Relaxed structures from a DFT study of a regular Si-Ge bond near the interface of SiO2 on Ge(001)

They can include metastable forms and reference structures, such as a clean host or a free molecule. Learned potentials proposed many of the starting structures, and made any amorphous part.

A reaction's end (Ge96H6O71Si30), relaxed in HSE06:
203
Lattice="11.3532 0 0 0 11.3532 0 -0.0758 -0.4005 28.642" pbc="T T T"
O 0.008 5.69 0.362
O 5.701 11.226 0.43
Ge 7.093 6.903 0.731
Ge 10.304 4.363 0.864
Ge 9.823 10.259 0.906
Ge 6.705 1.158 1.101
Ge 2.015 1.843 1.116
Ge 3.638 3.713 1.067
Ge 1.139 6.798 1.138
Ge 4.558 10.053 1.071
Ge 8.466 5.456 2.157
Ge 11.168 8.57 2.183
Ge 0.086 2.766 2.324
Ge 5.765 8.355 2.282
Ge 5.446 2.757 2.399
Ge 2.723 5.505 2.449
Ge 2.886 11.296 2.384
Ge 8.449 0.091 2.471
Ge 9.812 7.026 3.608
Ge 7.032 4.142 3.676
Ge 4.245 6.988 3.686
Ge 1.333 9.867 3.656
Ge 9.939 1.455 3.791
Ge 7.108 9.822 3.766
Ge 4.22 1.291 3.911
Ge 1.342 4.154 3.906
Ge 11.319 -0.072 5.141
Ge 5.649 5.578 5.124
Ge 11.236 5.652 5.138
Ge 2.774 8.427 5.07
Ge 8.46 2.809 5.174
Ge 8.488 8.39 5.162
Ge 5.668 11.209 5.215
Ge 2.78 2.723 5.267
Ge 1.365 7.024 6.545
Ge 1.347 1.311 6.626
Ge 7.084 1.319 6.583
Ge 4.24 4.169 6.588
Ge 9.848 4.24 6.59
Ge 7.039 6.994 6.567
Ge 4.172 9.813 6.562
Ge 9.91 9.831 6.557
Ge 8.487 -0.113 7.982
Ge 5.644 2.731 7.998
Ge 11.274 2.777 7.969
Ge 2.784 5.586 7.966
Ge 8.44 5.61 8.026
Ge 5.6 8.396 7.961
Ge 11.318 8.43 7.999
Ge 2.774 11.237 8.002
Ge 4.206 1.302 9.404
Ge 9.886 1.338 9.379
Ge 1.367 4.16 9.397
Ge 7.049 4.155 9.425
Ge 4.2 6.99 9.397
Ge 9.879 7.014 9.43
Ge 1.359 9.846 9.437
Ge 7.022 9.819 9.37
Ge 5.615 -0.135 10.81
Ge 11.286 -0.051 10.817
Ge 2.774 2.711 10.816
Ge 8.469 2.714 10.811
Ge 5.607 5.561 10.816
Ge 11.306 5.571 10.825
Ge 2.798 8.417 10.807
Ge 8.43 8.437 10.822
Ge 7.055 1.269 12.205
Ge 4.21 4.114 12.221
Ge 9.902 4.104 12.228
Ge 1.385 7.015 12.208
Ge 7.007 6.998 12.235
Ge 9.823 9.915 12.207
Ge 1.357 1.317 12.283
Ge 4.19 9.822 12.26
Ge 11.295 8.517 13.518
Ge 5.643 2.652 13.605
Ge 8.447 5.53 13.565
Ge 2.799 5.552 13.595
Ge 2.748 -0.143 13.699
Ge 8.412 -0.091 13.729
Ge 11.289 2.71 13.732
Ge 5.571 8.387 13.694
Ge 9.921 7.005 14.82
Ge 7.067 4.077 14.981
Ge 4.193 1.283 15.066
Ge 1.346 4.232 15.072
Ge 4.134 6.968 15.107
Ge 1.333 9.781 15.132
Ge 6.972 9.787 15.132
Ge 9.848 1.302 15.196
Ge 0.378 6.192 16.207
Ge 3.047 3.024 16.317
Ge 5.477 5.311 16.318
Ge 8.693 8.479 16.276
Ge 8.764 3.096 16.442
Ge 2.231 7.867 16.358
Ge 5.542 -0.136 16.535
Ge 11.014 10.937 16.542
H 9.835 4.175 16.61
O 9.929 9.587 16.822
O 4.211 4.224 16.91
O 6.7 0.919 17.348
O 6.521 5.695 17.706
O 2.409 2.323 17.824
O 10.862 6.056 17.76
O 8.262 7.701 17.786
H 2.525 8.187 17.822
O 4.617 10.415 17.84
O 8.303 2.754 18.123
O 5.685 8.056 18.157
O 11.299 -0.025 18.253
Si 6.945 7.07 18.448
Si 7.024 1.893 18.598
O 1.279 4.517 18.704
O 5.765 2.827 18.943
Si 5.177 9.366 18.948
Si 2.165 3.244 19.124
Si 0.141 5.562 19.158
O 8.972 10.57 19.379
Si 10.573 10.702 19.566
O 3.518 3.837 19.737
O 6.429 9.973 19.738
O 0.801 6.827 19.918
O 11.076 9.204 19.884
O 7.294 1.082 19.957
O 7.278 6.946 20.045
O 4.061 8.891 19.996
Si 5.051 3.65 20.11
O 10.4 4.83 20.07
Si 7.643 10.889 20.224
O 1.482 2.418 20.33
O 5.625 5.124 20.287
O 10.89 0.287 20.841
Si 0.499 8.152 20.791
Si 6.873 5.747 21.067
O 9.588 2.545 21.188
O 8.066 4.677 21.188
Si 9.577 4.157 21.275
O 1.864 8.846 21.312
Si 3.403 8.372 21.368
O 3.384 6.745 21.474
O 5.177 2.976 21.577
O 7.851 10.645 21.796
Si 10.463 1.393 21.929
Si 1.593 2.886 21.883
O 1.656 4.532 21.861
O 11.069 7.67 22.13
Si 2.671 5.668 22.469
O 0.374 2.132 22.61
O 6.402 6.133 22.569
O 4.169 9.054 22.618
O 2.905 2.39 22.66
O 10.281 4.548 22.682
Si 4.258 3.242 22.884
O 9.648 0.657 23.119
O 3.856 4.793 23.148
Si 8.158 0.05 23.187
O 7.146 1.285 23.428
O 1.797 6.58 23.481
O 4.832 0.12 23.583
Si 0.377 7.368 23.583
Si 4.304 9.99 23.931
O 8.337 5.354 24.098
Si 7.017 6.25 24.067
O 5.055 2.689 24.151
Si 9.909 5.087 24.151
O 7.36 7.81 24.196
Si 5.766 1.248 24.258
O 0.588 8.787 24.311
O 10.726 6.446 24.434
O 7.91 10.342 24.374
O 2.847 10.175 24.588
O 5.425 9.378 24.934
Si 7.028 9.151 25.017
Si 1.602 9.49 25.337
O 10.19 4.048 25.362
O 6.169 5.71 25.36
O 6.05 1.001 25.838
O 8.293 2.357 26.09
H 8.817 6.847 26.1
O 0.782 10.566 26.235
O 2.227 8.34 26.288
O 7.534 8.945 26.539
Si 9.218 3.596 26.576
Si 6.853 2.042 26.783
O 5.994 3.439 26.835
Si 6.563 4.958 26.763
O 8.176 4.797 26.945
Si 8.71 7.927 27.064
H 10.037 8.576 27.127
Si 0.791 10.847 27.834
O 10.002 3.202 27.926
Si 2.465 8.38 27.874
O 6.04 5.81 28.047
O 1.642 0.844 28.099
O 3.963 8.839 28.229
O 7.185 1.508 28.254
H 3.939 3.667 28.278
O 2.106 6.936 28.464
O 8.326 7.353 28.542
O 1.475 9.519 28.515
O 10.738 -0.344 28.603
H 8.645 9.56 28.56
